Relaxed surfaces of HfCu4In (P63mc)

Miller indices refer to the conventional cell with roughly a = 5.0 Å, c = 8.0 Å. A slab's termination, or an adsorbate's site, needn't be the most stable one. Unless it was free, the lattice is the bulk crystal's, which may come from another functional.

A (0001) slab (8 Cu, 2 Hf and 2 In atoms), relaxed in RPBE with the first 6 atoms held:
12
Lattice="5.0405 0 0 -2.5202 4.3652 0 0 0 21.8501" pbc="T T F"
In 0 2.91 6.239
Cu 0 0 6.767
Hf 2.52 1.455 7.347
Cu 0 1.474 8.901
Cu -1.244 3.628 8.901
Cu 1.244 3.628 8.901
In 2.52 1.455 10.414
Cu 0 0 11.001
Hf 0 2.91 11.603
Cu 1.271 0.734 13.038
Cu 3.769 0.734 13.038
Cu 2.52 2.897 13.038

A (0001) slab with Cl added as an adsorbate (1 Cl, 8 Cu, 2 Hf and 2 In atoms), relaxed in RPBE with the first 6 atoms held:
13
Lattice="5.0405 0 0 -2.5202 4.3652 0 0 0 21.8501" pbc="T T F"
Cu 1.273 0.735 6.308
Cu 3.767 0.735 6.308
Cu 2.52 2.895 6.308
Hf 0 2.91 7.802
Cu 0 0 8.319
In 2.52 1.455 8.901
Cu 0 1.47 10.354
Cu -1.249 3.632 10.355
Cu 1.249 3.632 10.355
Hf 2.52 1.458 12.315
Cu 0 0.004 12.441
In 0 2.912 12.795
Cl 2.52 1.46 14.719

A (0001) slab with Cl added as an adsorbate (1 Cl, 8 Cu, 2 Hf and 2 In atoms), relaxed in RPBE with the first 6 atoms held:
13
Lattice="5.0405 0 0 -2.5202 4.3652 0 0 0 21.8501" pbc="T T F"
In 0 2.91 6.239
Cu 0 0 6.767
Hf 2.52 1.455 7.347
Cu 0 1.474 8.901
Cu -1.244 3.628 8.901
Cu 1.244 3.628 8.901
In 2.52 1.457 10.409
Cu 0 0 11.031
Hf 0 2.908 11.468
Cu 1.26 0.726 13.009
Cu 3.78 0.726 13.009
Cu 2.52 2.908 13.007
Cl 2.52 1.452 14.913

A (0001) slab with OH added as an adsorbate (8 Cu, 1 H, 2 Hf, 2 In and 1 O atoms), relaxed in RPBE with the first 6 atoms held:
14
Lattice="5.0405 0 0 -2.5202 4.3652 0 0 0 21.8501" pbc="T T F"
Cu 1.273 0.735 6.308
Cu 3.767 0.735 6.308
Cu 2.52 2.895 6.308
Hf 0 2.91 7.802
Cu 0 0 8.319
In 2.52 1.455 8.901
Cu -1.252 3.624 10.344
Cu 1.252 3.624 10.344
Cu 0 1.464 10.355
Cu 0 0.002 12.446
Hf 2.52 1.471 12.454
In 0 2.92 12.75
O 2.52 1.481 14.41
H 2.52 2.176 15.082

A (0001) slab with OH added as an adsorbate (8 Cu, 1 H, 2 Hf, 2 In and 1 O atoms), relaxed in RPBE with the first 6 atoms held:
14
Lattice="5.0405 0 0 -2.5202 4.3652 0 0 0 21.8501" pbc="T T F"
In 0 2.91 6.239
Cu 0 0 6.767
Hf 2.52 1.455 7.347
Cu 0 1.474 8.901
Cu -1.244 3.628 8.901
Cu 1.244 3.628 8.901
In 2.512 1.449 10.434
Cu 2.486 4.345 10.979
Hf -0.009 2.905 11.767
Cu 3.66 0.602 13.032
Cu 1.196 0.685 12.99
Cu 2.369 2.858 13.023
O -0.719 2.471 13.748
H -0.246 2.766 14.543

A (0001) slab (8 Cu, 2 Hf and 2 In atoms), relaxed in RPBE with the first 6 atoms held:
12
Lattice="5.0405 0 0 -2.5202 4.3652 0 0 0 21.8501" pbc="T T F"
Cu 1.273 0.735 6.308
Cu 3.767 0.735 6.308
Cu 2.52 2.895 6.308
Hf 0 2.91 7.802
Cu 0 0 8.319
In 2.52 1.455 8.901
Cu 0 1.468 10.424
Cu -1.25 3.632 10.424
Cu 1.25 3.632 10.424
Hf 2.52 1.457 11.993
Cu 0 0.001 12.561
In 0 2.911 13.069
